Relaxed structures from a DFT study of the etch step (*N)SiF3 + HCl(g) → *NH + SiClF3(g) (HCl breaking the last Si-N back bond; once the site has reacted with 2 HF; the site also has a dative bond to *NH2) on β-Si3N4(0001) with 6.0 NH2 and 6.0 NH per nm²

They can include metastable forms and reference structures, such as a clean host or a free molecule. Learned potentials proposed many of the starting structures, and made any amorphous part.

A slab (F3H45N68Si45), relaxed in r2SCAN+rVV10 with the first 60 atoms held:
161
Lattice="13.1581 0 0 -6.5791 11.3953 0 0 0 22.5" pbc="T T F"
H 10.91 0.98 6
H 6.86 1.36 6
H 1.97 1.46 6
H 4.33 4.77 6
H 0.28 5.16 6
H 8.55 5.26 6
H -2.25 8.57 6
H 6.86 8.96 6
H 1.97 9.06 6
H 4.55 1.87 6.36
H -0.66 2.73 6.36
H 9.27 3 6.36
H -2.03 5.66 6.36
H 5.92 6.52 6.36
H 2.69 6.8 6.36
H 4.55 9.46 6.36
H -0.66 10.32 6.36
H -3.89 10.6 6.36
N 8.77 0 7.2
Si 10.49 0.21 7.2
Si 7.73 1.38 7.2
Si 1.52 2.21 7.2
N -0.2 2.39 7.2
N 4.61 2.43 7.2
N 8.75 2.78 7.2
N 2.19 3.8 7.2
Si 3.91 4.01 7.2
Si 1.15 5.18 7.2
Si 8.1 6.01 7.2
N -1.97 6.22 7.2
N 6.38 6.19 7.2
N 2.17 6.58 7.2
N 8.768 7.6 7.2
Si -2.67 7.81 7.2
Si 7.73 8.98 7.2
Si 1.52 9.8 7.2
N -0.2 9.99 7.2
N 4.61 10.02 7.2
N -4.41 10.38 7.2
N 4.39 0 8.65
N 10.98 1.02 8.65
N 1.97 1.37 8.65
N 6.78 1.41 8.65
Si 5.06 1.59 8.65
Si -1.15 2.42 8.65
Si 9.25 3.59 8.65
N -2.19 3.8 8.65
N 4.41 4.82 8.65
N 0.2 5.2 8.65
N 8.55 5.17 8.65
Si -1.52 5.39 8.65
Si 5.43 6.22 8.65
Si 2.67 7.38 8.65
N 4.39 7.6 8.65
N -2.17 8.62 8.65
N 1.97 8.97 8.65
N 6.78 9 8.65
Si 5.06 9.19 8.65
Si -1.15 10.02 8.65
Si -3.91 11.18 8.65
N 8.79 0.007 10.148
Si 10.513 0.207 10.121
Si 7.743 1.39 10.101
Si 1.512 2.202 10.103
N -0.217 2.397 10.122
N 4.634 2.426 10.089
N 8.764 2.791 10.095
N 2.191 3.791 10.15
Si 3.912 4.002 10.111
Si 1.155 5.182 10.11
Si 8.072 6 10.104
N -1.96 6.23 10.079
N 6.344 6.16 10.109
N 2.174 6.586 10.091
N 8.764 7.585 10.114
Si -2.677 7.808 10.098
Si 7.733 8.971 10.099
Si 1.516 9.808 10.104
N -0.207 9.988 10.092
N 4.625 10.015 10.1
N -4.391 10.362 10.091
N 2.017 1.336 11.489
Si 5.092 1.589 11.539
Si 9.233 3.617 11.548
Si -1.516 5.42 11.536
Si 2.678 7.398 11.544
N -2.193 8.618 11.545
N 6.793 8.986 11.547
Si 5.085 9.165 11.549
Si -3.872 11.154 11.545
N 4.421 0 11.628
N 11.04 1.005 11.606
N 6.81 1.429 11.559
Si -1.174 2.454 11.563
N -2.211 3.829 11.606
N 4.345 4.791 11.593
N 0.206 5.212 11.564
N 8.514 5.176 11.557
Si 5.395 6.174 11.577
N 4.39 7.585 11.638
N 1.963 8.972 11.555
Si -1.153 9.996 11.553
H 2.563 1.981 12.055
N 4.495 2.445 12.89
N 8.761 2.725 12.929
N -2.048 6.283 12.896
N 2.207 6.508 12.914
N -0.146 10.001 12.934
N 4.57 10.022 12.934
N -4.368 10.305 12.939
Si 10.477 0.182 13.043
Si 7.73 1.365 13.024
Si 8.107 6.016 13.021
N 6.405 6.184 12.957
Si -2.709 7.85 13.029
Si 7.722 8.973 13.017
Si 1.544 9.794 13.024
Si 3.793 3.999 13.065
Si 1.12 5.212 13.051
N 8.749 7.605 13.14
N -0.376 2.68 13.18
N 2.192 11.394 13.185
N 2.061 3.777 13.335
H -0.618 3.645 13.447
H 4.224 1.811 13.632
H -2.368 5.658 13.631
H 2.94 6.489 13.622
H 6.061 6.851 13.648
H 4.183 9.383 13.627
H -0.509 10.645 13.633
H 9.374 2.908 13.713
H -4.453 10.929 13.733
H -1.048 2.153 13.783
Si 1.282 2.401 14.148
F 0.75 0.833 14.179
N 6.725 1.327 14.422
N 8.679 5.201 14.438
N 0.079 5.342 14.406
N 6.746 8.924 14.435
N 2.108 8.964 14.427
N 11.011 0.955 14.506
N 4.299 4.877 14.457
H -0.533 6.136 14.5
N -2.18 8.504 14.526
H 6.073 2.08 14.587
H 5.283 5.072 14.568
H 1.785 8.022 14.589
H -1.199 8.751 14.554
H 6.109 9.688 14.596
H 8.205 4.358 14.725
F 2.711 1.837 14.778
H 11.873 0.627 14.923
H -2.716 9.289 14.872
H 10.315 1.111 15.219
H 8.83 5.814 15.227
H 7.148 1.005 15.28
H 3.87 4.579 15.322
H 0.373 4.952 15.287
H 7.262 8.698 15.275
H 2.099 9.506 15.279
F 0.65 2.919 15.544

A slab (F3H45N68Si45), relaxed in r2SCAN+rVV10 with the first 60 atoms held:
161
Lattice="13.1581 0 0 -6.5791 11.3953 0 0 0 25" pbc="T T F"
H 10.91 0.98 6
H 6.86 1.36 6
H 1.97 1.46 6
H 4.33 4.77 6
H 0.28 5.16 6
H 8.55 5.26 6
H -2.25 8.57 6
H 6.86 8.96 6
H 1.97 9.06 6
H 4.55 1.87 6.36
H -0.66 2.73 6.36
H 9.27 3 6.36
H -2.03 5.66 6.36
H 5.92 6.52 6.36
H 2.69 6.8 6.36
H 4.55 9.46 6.36
H -0.66 10.32 6.36
H -3.89 10.6 6.36
N 8.77 0 7.2
Si 10.49 0.21 7.2
Si 7.73 1.38 7.2
Si 1.52 2.21 7.2
N -0.2 2.39 7.2
N 4.61 2.43 7.2
N 8.75 2.78 7.2
N 2.19 3.8 7.2
Si 3.91 4.01 7.2
Si 1.15 5.18 7.2
Si 8.1 6.01 7.2
N -1.97 6.22 7.2
N 6.38 6.19 7.2
N 2.17 6.58 7.2
N 8.768 7.6 7.2
Si -2.67 7.81 7.2
Si 7.73 8.98 7.2
Si 1.52 9.8 7.2
N -0.2 9.99 7.2
N 4.61 10.02 7.2
N -4.41 10.38 7.2
N 4.39 0 8.65
N 10.98 1.02 8.65
N 1.97 1.37 8.65
N 6.78 1.41 8.65
Si 5.06 1.59 8.65
Si -1.15 2.42 8.65
Si 9.25 3.59 8.65
N -2.19 3.8 8.65
N 4.41 4.82 8.65
N 0.2 5.2 8.65
N 8.55 5.17 8.65
Si -1.52 5.39 8.65
Si 5.43 6.22 8.65
Si 2.67 7.38 8.65
N 4.39 7.6 8.65
N -2.17 8.62 8.65
N 1.97 8.97 8.65
N 6.78 9 8.65
Si 5.06 9.19 8.65
Si -1.15 10.02 8.65
Si -3.91 11.18 8.65
N 8.79 0.007 10.149
Si 10.513 0.207 10.121
Si 7.744 1.39 10.1
Si 1.512 2.202 10.103
N -0.216 2.396 10.122
N 4.634 2.426 10.089
N 8.764 2.791 10.095
N 2.191 3.791 10.15
Si 3.912 4.002 10.111
Si 1.155 5.182 10.11
Si 8.072 6 10.104
N -1.96 6.229 10.079
N 6.343 6.16 10.109
N 2.173 6.586 10.091
N 8.764 7.585 10.114
Si -2.677 7.808 10.098
Si 7.733 8.971 10.099
Si 1.516 9.808 10.104
N -0.207 9.988 10.092
N 4.625 10.015 10.1
N -4.391 10.362 10.092
N 2.018 1.337 11.491
Si 5.093 1.59 11.539
Si 9.233 3.617 11.548
Si -1.516 5.419 11.537
Si 2.677 7.398 11.544
N -2.193 8.619 11.545
N 6.793 8.987 11.546
Si 5.086 9.165 11.55
Si -3.871 11.154 11.545
N 4.421 0.001 11.628
N 11.039 1.005 11.606
N 6.811 1.428 11.559
Si -1.174 2.453 11.562
N -2.211 3.829 11.607
N 4.344 4.791 11.593
N 0.206 5.211 11.564
N 8.514 5.177 11.557
Si 5.394 6.175 11.577
N 4.39 7.586 11.638
N 1.963 8.972 11.555
Si -1.153 9.996 11.553
H 2.568 1.981 12.053
N 4.498 2.447 12.89
N 8.76 2.726 12.929
N -2.047 6.283 12.896
N 2.206 6.508 12.915
N -0.147 10 12.934
N 4.571 10.024 12.935
N -4.367 10.305 12.939
Si 10.476 0.183 13.043
Si 7.73 1.365 13.024
Si 8.106 6.016 13.02
N 6.405 6.186 12.957
Si -2.708 7.85 13.029
Si 7.723 8.973 13.016
Si 1.544 9.794 13.023
Si 3.793 3.999 13.065
Si 1.12 5.211 13.051
N 8.75 7.605 13.138
N 8.771 -0.001 13.183
N -0.375 2.678 13.179
N 2.062 3.775 13.334
H -0.619 3.641 13.448
H 4.227 1.812 13.632
H -2.369 5.659 13.631
H 2.938 6.491 13.623
H 6.061 6.853 13.647
H 4.184 9.384 13.628
H -0.511 10.642 13.634
H 9.366 2.917 13.716
H -4.459 10.932 13.731
H -1.046 2.146 13.78
Si 1.281 2.396 14.143
F 0.745 0.828 14.177
N 6.727 1.326 14.424
N 8.675 5.199 14.438
N 0.08 5.339 14.407
N 6.748 8.923 14.435
N 2.108 8.966 14.427
N 11.01 0.957 14.505
N 4.299 4.877 14.457
H -0.533 6.133 14.503
N -2.181 8.505 14.527
H 6.076 2.078 14.593
H 5.283 5.074 14.568
H 1.784 8.024 14.593
H -1.198 8.745 14.556
H 6.113 9.689 14.598
H 8.191 4.362 14.724
F 2.711 1.827 14.767
H 11.862 0.621 14.935
H -2.712 9.294 14.868
H 10.312 1.148 15.207
H 8.822 5.814 15.228
H 7.146 0.994 15.279
H 3.869 4.581 15.322
H 0.371 4.945 15.287
H 7.265 8.697 15.274
H 2.105 9.51 15.278
F 0.654 2.914 15.541

A slab (ClF3H46N68Si45), relaxed in r2SCAN+rVV10 with the first 60 atoms held:
163
Lattice="13.1581 0 0 -6.5791 11.3953 0 0 0 25" pbc="T T F"
H 10.91 0.98 6
H 6.86 1.36 6
H 1.97 1.46 6
H 4.33 4.77 6
H 0.28 5.16 6
H 8.55 5.26 6
H -2.25 8.57 6
H 6.86 8.96 6
H 1.97 9.06 6
H 4.55 1.87 6.36
H -0.66 2.73 6.36
H 9.27 3 6.36
H -2.03 5.66 6.36
H 5.92 6.52 6.36
H 2.69 6.8 6.36
H 4.55 9.46 6.36
H -0.66 10.32 6.36
H -3.89 10.6 6.36
N 8.77 0 7.2
Si 10.49 0.21 7.2
Si 7.73 1.38 7.2
Si 1.52 2.21 7.2
N -0.2 2.39 7.2
N 4.61 2.43 7.2
N 8.75 2.78 7.2
N 2.19 3.8 7.2
Si 3.91 4.01 7.2
Si 1.15 5.18 7.2
Si 8.1 6.01 7.2
N -1.97 6.22 7.2
N 6.38 6.19 7.2
N 2.17 6.58 7.2
N 8.768 7.6 7.2
Si -2.67 7.81 7.2
Si 7.73 8.98 7.2
Si 1.52 9.8 7.2
N -0.2 9.99 7.2
N 4.61 10.02 7.2
N -4.41 10.38 7.2
N 4.39 0 8.65
N 10.98 1.02 8.65
N 1.97 1.37 8.65
N 6.78 1.41 8.65
Si 5.06 1.59 8.65
Si -1.15 2.42 8.65
Si 9.25 3.59 8.65
N -2.19 3.8 8.65
N 4.41 4.82 8.65
N 0.2 5.2 8.65
N 8.55 5.17 8.65
Si -1.52 5.39 8.65
Si 5.43 6.22 8.65
Si 2.67 7.38 8.65
N 4.39 7.6 8.65
N -2.17 8.62 8.65
N 1.97 8.97 8.65
N 6.78 9 8.65
Si 5.06 9.19 8.65
Si -1.15 10.02 8.65
Si -3.91 11.18 8.65
N 8.79 0.004 10.143
Si 10.511 0.204 10.118
Si 7.746 1.387 10.098
Si 1.512 2.203 10.106
N -0.216 2.391 10.122
N 4.633 2.425 10.088
N 8.763 2.79 10.094
N 2.191 3.791 10.146
Si 3.913 4.004 10.11
Si 1.155 5.182 10.109
Si 8.071 6.003 10.103
N -1.959 6.23 10.079
N 6.344 6.164 10.108
N 2.173 6.586 10.092
N 8.765 7.588 10.114
Si -2.676 7.808 10.099
Si 7.732 8.973 10.1
Si 1.515 9.805 10.105
N -0.208 9.989 10.092
N 4.626 10.014 10.101
N -4.396 10.368 10.094
N 2.021 1.353 11.515
Si 5.103 1.592 11.536
Si 9.227 3.619 11.546
Si -1.516 5.419 11.536
Si 2.675 7.395 11.548
N -2.191 8.618 11.545
N 6.794 8.99 11.549
Si -3.871 11.156 11.549
N 4.42 0.006 11.626
N 11.031 1.006 11.6
N 6.816 1.423 11.556
Si -1.188 2.455 11.55
N 10.942 3.832 11.6
N 4.343 4.795 11.588
N 0.205 5.204 11.563
N 8.513 5.18 11.556
Si 5.393 6.177 11.577
N 4.388 7.588 11.642
N 1.958 8.969 11.557
Si 5.085 9.168 11.554
Si -1.155 9.998 11.554
H 2.659 1.982 12.001
N 4.518 2.456 12.883
N 8.755 2.728 12.926
N -2.042 6.282 12.898
N 2.203 6.5 12.918
N -0.15 10.002 12.935
N 4.57 10.03 12.937
N -4.359 10.297 12.935
Si 10.471 0.188 13.041
Si 7.729 1.366 13.025
Si 1.125 5.194 13.048
Si 8.105 6.016 13.021
N 6.405 6.188 12.955
Si -2.707 7.849 13.03
Si 7.725 8.971 13.019
Si 1.541 9.794 13.025
Si 3.796 4 13.062
N 8.752 7.602 13.14
N -0.385 2.675 13.156
N 2.188 11.394 13.18
N 2.065 3.754 13.32
H -0.6 3.641 13.443
H 4.258 1.821 13.627
H -2.359 5.657 13.634
H 2.94 6.475 13.621
H 6.06 6.853 13.646
H 4.183 9.392 13.631
H -0.515 10.641 13.637
H 9.328 2.957 13.728
H -4.387 10.899 13.749
H -1.059 2.147 13.764
Si 1.267 2.314 14.018
F 0.657 0.77 14.091
N 6.731 1.332 14.428
N 4.294 4.883 14.446
N 8.669 5.195 14.44
N 0.075 5.298 14.404
N 6.75 8.921 14.436
N 2.108 8.967 14.426
N 11.001 0.98 14.496
H -0.52 6.106 14.502
N -2.178 8.497 14.529
F 2.68 1.676 14.608
H 6.093 2.092 14.612
H 5.274 5.096 14.555
H 1.798 8.021 14.592
H -1.197 8.741 14.564
H 6.126 9.694 14.605
H 8.156 4.381 14.745
H 11.838 0.628 14.941
H -2.715 9.271 14.895
H 10.296 1.193 15.185
H 8.84 5.814 15.221
H 7.146 0.98 15.277
H 3.855 4.637 15.324
H 0.428 4.969 15.29
H 7.258 8.673 15.274
H 2.115 9.507 15.279
F 0.704 2.808 15.485
H 1.876 3.331 16.693
Cl 2.651 3.976 17.514

A slab (ClF3H46N68Si45), relaxed in r2SCAN+rVV10 with the first 60 atoms held:
163
Lattice="13.1581 0 0 -6.5791 11.3953 0 0 0 25" pbc="T T F"
H 10.91 0.98 6
H 6.86 1.36 6
H 1.97 1.46 6
H 4.33 4.77 6
H 0.28 5.16 6
H 8.55 5.26 6
H -2.25 8.57 6
H 6.86 8.96 6
H 1.97 9.06 6
H 4.55 1.87 6.36
H -0.66 2.73 6.36
H 9.27 3 6.36
H -2.03 5.66 6.36
H 5.92 6.52 6.36
H 2.69 6.8 6.36
H 4.55 9.46 6.36
H -0.66 10.32 6.36
H -3.89 10.6 6.36
N 8.77 0 7.2
Si 10.49 0.21 7.2
Si 7.73 1.38 7.2
Si 1.52 2.21 7.2
N -0.2 2.39 7.2
N 4.61 2.43 7.2
N 8.75 2.78 7.2
N 2.19 3.8 7.2
Si 3.91 4.01 7.2
Si 1.15 5.18 7.2
Si 8.1 6.01 7.2
N -1.97 6.22 7.2
N 6.38 6.19 7.2
N 2.17 6.58 7.2
N 8.768 7.6 7.2
Si -2.67 7.81 7.2
Si 7.73 8.98 7.2
Si 1.52 9.8 7.2
N -0.2 9.99 7.2
N 4.61 10.02 7.2
N -4.41 10.38 7.2
N 4.39 0 8.65
N 10.98 1.02 8.65
N 1.97 1.37 8.65
N 6.78 1.41 8.65
Si 5.06 1.59 8.65
Si -1.15 2.42 8.65
Si 9.25 3.59 8.65
N -2.19 3.8 8.65
N 4.41 4.82 8.65
N 0.2 5.2 8.65
N 8.55 5.17 8.65
Si -1.52 5.39 8.65
Si 5.43 6.22 8.65
Si 2.67 7.38 8.65
N 4.39 7.6 8.65
N -2.17 8.62 8.65
N 1.97 8.97 8.65
N 6.78 9 8.65
Si 5.06 9.19 8.65
Si -1.15 10.02 8.65
Si -3.91 11.18 8.65
N 8.79 0.004 10.146
Si 10.511 0.205 10.119
Si 7.746 1.388 10.099
Si 1.512 2.203 10.105
N -0.216 2.392 10.122
N 4.633 2.426 10.088
N 8.763 2.79 10.095
N 2.191 3.791 10.146
Si 3.913 4.004 10.11
Si 1.155 5.182 10.11
Si 8.071 6.002 10.103
N -1.959 6.23 10.079
N 6.343 6.162 10.109
N 2.173 6.586 10.092
N 8.764 7.587 10.112
Si -2.677 7.808 10.098
Si 7.732 8.972 10.1
Si 1.515 9.806 10.105
N -0.208 9.988 10.093
N 4.626 10.014 10.1
N -4.395 10.367 10.094
N 2.021 1.35 11.511
Si 5.102 1.591 11.537
Si 9.228 3.619 11.547
Si -1.516 5.42 11.536
Si 2.675 7.396 11.548
N -2.192 8.618 11.545
N 6.794 8.989 11.548
Si -3.87 11.156 11.548
N 4.421 0.005 11.627
N 11.033 1.006 11.601
N 6.815 1.423 11.557
Si -1.187 2.455 11.551
N 10.943 3.832 11.602
N 4.343 4.794 11.59
N 0.206 5.205 11.564
N 8.513 5.179 11.556
Si 5.393 6.176 11.577
N 4.388 7.588 11.642
N 1.96 8.97 11.556
Si 5.085 9.167 11.553
Si -1.154 9.997 11.554
H 2.648 1.982 12.007
N 4.515 2.454 12.884
N 8.755 2.728 12.928
N -2.042 6.283 12.898
N 2.204 6.502 12.918
N -0.149 10.001 12.935
N 4.572 10.03 12.937
N -4.36 10.298 12.935
Si 10.473 0.188 13.041
Si 7.729 1.366 13.026
Si 1.125 5.197 13.048
Si 8.105 6.016 13.021
N 6.405 6.188 12.955
Si -2.707 7.85 13.03
Si 7.725 8.971 13.018
Si 1.542 9.794 13.025
Si 3.797 4 13.064
N 8.751 7.603 13.138
N -0.384 2.677 13.16
N 2.19 11.394 13.18
N 2.064 3.757 13.321
H -0.604 3.643 13.444
H 4.256 1.819 13.629
H -2.359 5.659 13.635
H 2.941 6.478 13.622
H 6.06 6.851 13.647
H 4.184 9.391 13.63
H -0.514 10.64 13.637
H 9.334 2.951 13.727
H -4.406 10.906 13.745
H -1.058 2.148 13.767
Si 1.268 2.326 14.032
F 0.67 0.778 14.097
N 6.731 1.329 14.428
N 4.295 4.882 14.449
N 8.67 5.197 14.44
N 0.077 5.304 14.406
N 6.75 8.921 14.436
N 2.112 8.967 14.426
N 11.004 0.977 14.497
H -0.519 6.112 14.505
N -2.181 8.5 14.528
F 2.682 1.699 14.634
H 6.092 2.089 14.613
H 5.276 5.092 14.556
H 1.801 8.022 14.594
H -1.199 8.741 14.565
H 6.123 9.693 14.604
H 8.159 4.382 14.744
H 11.844 0.627 14.94
H -2.717 9.278 14.887
H 10.3 1.186 15.189
H 8.837 5.818 15.221
H 7.147 0.978 15.277
H 3.86 4.628 15.326
H 0.422 4.966 15.291
H 7.261 8.678 15.273
H 2.127 9.509 15.278
F 0.693 2.82 15.492
H 1.912 3.279 16.708
Cl 2.707 3.895 17.528

A slab (H46N68Si44), relaxed in r2SCAN+rVV10 with the first 60 atoms held:
158
Lattice="13.1581 0 0 -6.5791 11.3953 0 0 0 25" pbc="T T F"
H 10.91 0.98 6
H 6.86 1.36 6
H 1.97 1.46 6
H 4.33 4.77 6
H 0.28 5.16 6
H 8.55 5.26 6
H -2.25 8.57 6
H 6.86 8.96 6
H 1.97 9.06 6
H 4.55 1.87 6.36
H -0.66 2.73 6.36
H 9.27 3 6.36
H -2.03 5.66 6.36
H 5.92 6.52 6.36
H 2.69 6.8 6.36
H 4.55 9.46 6.36
H -0.66 10.32 6.36
H -3.89 10.6 6.36
N 8.77 0 7.2
Si 10.49 0.21 7.2
Si 7.73 1.38 7.2
Si 1.52 2.21 7.2
N -0.2 2.39 7.2
N 4.61 2.43 7.2
N 8.75 2.78 7.2
N 2.19 3.8 7.2
Si 3.91 4.01 7.2
Si 1.15 5.18 7.2
Si 8.1 6.01 7.2
N -1.97 6.22 7.2
N 6.38 6.19 7.2
N 2.17 6.58 7.2
N 8.768 7.6 7.2
Si -2.67 7.81 7.2
Si 7.73 8.98 7.2
Si 1.52 9.8 7.2
N -0.2 9.99 7.2
N 4.61 10.02 7.2
N -4.41 10.38 7.2
N 4.39 0 8.65
N 10.98 1.02 8.65
N 1.97 1.37 8.65
N 6.78 1.41 8.65
Si 5.06 1.59 8.65
Si -1.15 2.42 8.65
Si 9.25 3.59 8.65
N -2.19 3.8 8.65
N 4.41 4.82 8.65
N 0.2 5.2 8.65
N 8.55 5.17 8.65
Si -1.52 5.39 8.65
Si 5.43 6.22 8.65
Si 2.67 7.38 8.65
N 4.39 7.6 8.65
N -2.17 8.62 8.65
N 1.97 8.97 8.65
N 6.78 9 8.65
Si 5.06 9.19 8.65
Si -1.15 10.02 8.65
Si -3.91 11.18 8.65
N 8.769 0.008 10.13
Si 10.491 0.203 10.103
Si 7.737 1.399 10.103
Si 1.502 2.214 10.089
N -0.223 2.395 10.1
N 4.629 2.418 10.096
N 8.763 2.799 10.101
Si 3.918 4.001 10.112
Si 1.158 5.188 10.116
Si 8.087 6.001 10.104
N -1.955 6.213 10.098
N 6.363 6.189 10.095
N 2.181 6.592 10.1
N 8.774 7.589 10.133
Si -2.664 7.796 10.102
Si 7.738 8.975 10.101
Si 1.511 9.811 10.099
N -0.213 9.985 10.095
N 4.618 10.014 10.096
N -4.384 10.358 10.088
N 2.196 3.801 10.156
N 2.018 1.321 11.435
Si 5.068 1.576 11.549
Si -3.887 11.161 11.542
N 10.985 1.003 11.559
N 6.791 1.43 11.56
Si -1.159 2.406 11.569
Si 9.257 3.606 11.563
N 4.42 4.801 11.573
N 0.223 5.226 11.58
N 8.542 5.179 11.56
Si -1.497 5.391 11.564
Si 5.421 6.213 11.557
Si 2.673 7.412 11.554
N 4.392 7.604 11.646
N -2.168 8.602 11.556
N 1.964 8.985 11.553
N 6.802 9.03 11.561
Si 5.082 9.192 11.557
Si -1.146 9.992 11.559
N -2.179 3.801 11.666
N -2.171 11.376 11.664
H 2.335 1.943 12.165
N 4.489 2.436 12.917
N 8.756 2.73 12.944
N 6.44 6.245 12.924
N -2.032 6.259 12.935
N -0.148 9.993 12.945
N 4.57 10.06 12.941
Si 10.466 0.229 13.021
Si 7.722 1.37 13.016
N -0.179 2.368 12.965
Si 8.129 6.031 13.014
N 2.173 6.568 12.95
Si -2.68 7.837 13.023
Si 7.724 8.99 13.032
Si 1.546 9.803 13.021
N -4.423 10.374 12.969
Si 3.93 4.051 13.062
Si 1.128 5.217 13.066
N 8.761 0.004 13.178
H 0.326 1.525 13.194
N -4.383 7.625 13.185
H 1.801 3.049 13.432
N 2.245 3.953 13.364
H 9.509 2.679 13.629
H -2.45 5.626 13.616
H 2.931 6.529 13.629
H 6.092 6.91 13.614
H 4.172 9.426 13.632
H -0.504 10.656 13.631
H 4.253 1.806 13.674
H -0.436 2.953 13.748
H -3.687 10.341 13.672
N 6.711 1.323 14.425
N 4.495 4.905 14.446
N 0.095 5.149 14.446
N 8.68 5.198 14.426
N -2.232 8.729 14.436
N 6.719 8.894 14.438
N 2.117 8.995 14.441
N 10.844 1.098 14.474
H 8.382 4.241 14.549
H 6.131 2.134 14.59
H 5.474 5.114 14.562
H -0.613 5.857 14.558
H 1.796 8.051 14.6
H -1.247 8.896 14.585
H 6.067 9.65 14.588
H 11.802 1.292 14.717
H 10.337 0.754 15.278
H 7.211 1.074 15.268
H 4.031 4.678 15.312
H 0.586 4.963 15.309
H 8.606 5.726 15.284
H -2.68 8.404 15.282
H 7.231 8.687 15.285
H 2.056 9.552 15.282

A slab (H46N68Si44), relaxed in r2SCAN+rVV10 with the first 60 atoms held:
158
Lattice="13.1581 0 0 -6.5791 11.3953 0 0 0 25" pbc="T T F"
H 10.91 0.98 6
H 6.86 1.36 6
H 1.97 1.46 6
H 4.33 4.77 6
H 0.28 5.16 6
H 8.55 5.26 6
H -2.25 8.57 6
H 6.86 8.96 6
H 1.97 9.06 6
H 4.55 1.87 6.36
H -0.66 2.73 6.36
H 9.27 3 6.36
H -2.03 5.66 6.36
H 5.92 6.52 6.36
H 2.69 6.8 6.36
H 4.55 9.46 6.36
H -0.66 10.32 6.36
H -3.89 10.6 6.36
N 8.77 0 7.2
Si 10.49 0.21 7.2
Si 7.73 1.38 7.2
Si 1.52 2.21 7.2
N -0.2 2.39 7.2
N 4.61 2.43 7.2
N 8.75 2.78 7.2
N 2.19 3.8 7.2
Si 3.91 4.01 7.2
Si 1.15 5.18 7.2
Si 8.1 6.01 7.2
N -1.97 6.22 7.2
N 6.38 6.19 7.2
N 2.17 6.58 7.2
N 8.768 7.6 7.2
Si -2.67 7.81 7.2
Si 7.73 8.98 7.2
Si 1.52 9.8 7.2
N -0.2 9.99 7.2
N 4.61 10.02 7.2
N -4.41 10.38 7.2
N 4.39 0 8.65
N 10.98 1.02 8.65
N 1.97 1.37 8.65
N 6.78 1.41 8.65
Si 5.06 1.59 8.65
Si -1.15 2.42 8.65
Si 9.25 3.59 8.65
N -2.19 3.8 8.65
N 4.41 4.82 8.65
N 0.2 5.2 8.65
N 8.55 5.17 8.65
Si -1.52 5.39 8.65
Si 5.43 6.22 8.65
Si 2.67 7.38 8.65
N 4.39 7.6 8.65
N -2.17 8.62 8.65
N 1.97 8.97 8.65
N 6.78 9 8.65
Si 5.06 9.19 8.65
Si -1.15 10.02 8.65
Si -3.91 11.18 8.65
N 8.771 0.009 10.127
Si 10.49 0.203 10.105
Si 7.738 1.398 10.102
Si 1.506 2.212 10.087
N -0.221 2.399 10.096
N 4.636 2.422 10.096
N 8.763 2.799 10.1
Si 3.917 3.998 10.108
Si 1.158 5.184 10.113
Si 8.085 6 10.105
N -1.947 6.213 10.102
N 6.358 6.182 10.101
N 2.176 6.593 10.1
N 8.773 7.588 10.13
Si -2.664 7.795 10.103
Si 7.738 8.977 10.103
Si 1.51 9.815 10.098
N -0.214 9.984 10.095
N 4.618 10.014 10.097
N -4.385 10.364 10.091
N 2.196 3.801 10.152
N 2.051 1.339 11.432
Si 5.074 1.574 11.548
Si 2.671 7.423 11.546
N 1.964 8.991 11.549
Si -3.883 11.17 11.545
N 10.976 1.003 11.565
N 6.794 1.418 11.556
Si -1.165 2.396 11.565
Si 9.256 3.604 11.564
N 4.391 4.807 11.574
N 0.232 5.195 11.588
N 8.543 5.178 11.561
Si -1.493 5.385 11.568
Si 5.414 6.211 11.563
N 4.39 7.605 11.65
N -2.173 8.601 11.556
N 6.799 9.026 11.561
Si 5.079 9.196 11.562
Si -1.147 9.989 11.561
N -2.177 3.798 11.663
N -2.167 11.375 11.667
H 2.284 1.963 12.199
N 4.536 2.447 12.922
N 8.747 2.729 12.942
N 6.431 6.224 12.933
N -2.026 6.26 12.936
N 2.155 6.593 12.945
N -0.151 9.979 12.948
N 4.564 10.064 12.944
Si 10.456 0.235 13.033
H 0.22 1.289 12.967
Si 7.719 1.365 13.018
N -0.186 2.224 12.974
H 0.626 2.831 12.951
Si 8.125 6.026 13.016
Si -2.685 7.836 13.023
Si 7.722 8.989 13.032
Si 1.543 9.797 13.025
N -4.432 10.378 12.964
Si 3.932 4.041 13.056
Si 1.141 5.24 13.079
N -4.389 7.621 13.181
N 2.176 11.391 13.181
N 2.217 3.897 13.316
H 9.504 2.657 13.624
H -2.442 5.631 13.623
H 2.895 6.589 13.642
H 6.082 6.884 13.626
H 4.182 9.426 13.64
H -0.51 10.635 13.639
H 4.31 1.818 13.684
H -3.711 10.365 13.683
H 2.035 3.397 14.181
N 10.855 1.159 14.429
N 6.717 1.315 14.434
N 8.688 5.196 14.425
N -2.242 8.725 14.439
N 6.718 8.894 14.438
H 11.759 1.611 14.484
H 8.396 4.237 14.548
N 4.454 4.862 14.469
N 0.235 5.273 14.54
H -0.509 5.96 14.534
N 2.111 8.995 14.45
H 6.157 2.134 14.622
H 5.421 5.079 14.644
H -1.258 8.888 14.597
H 6.086 9.666 14.597
H 1.756 8.073 14.655
H -0.173 4.385 14.809
H 10.507 0.826 15.315
H 7.227 1.043 15.264
H 3.879 4.853 15.295
H 8.618 5.722 15.285
H -2.698 8.405 15.282
H 7.231 8.674 15.281
H 2.094 9.58 15.275
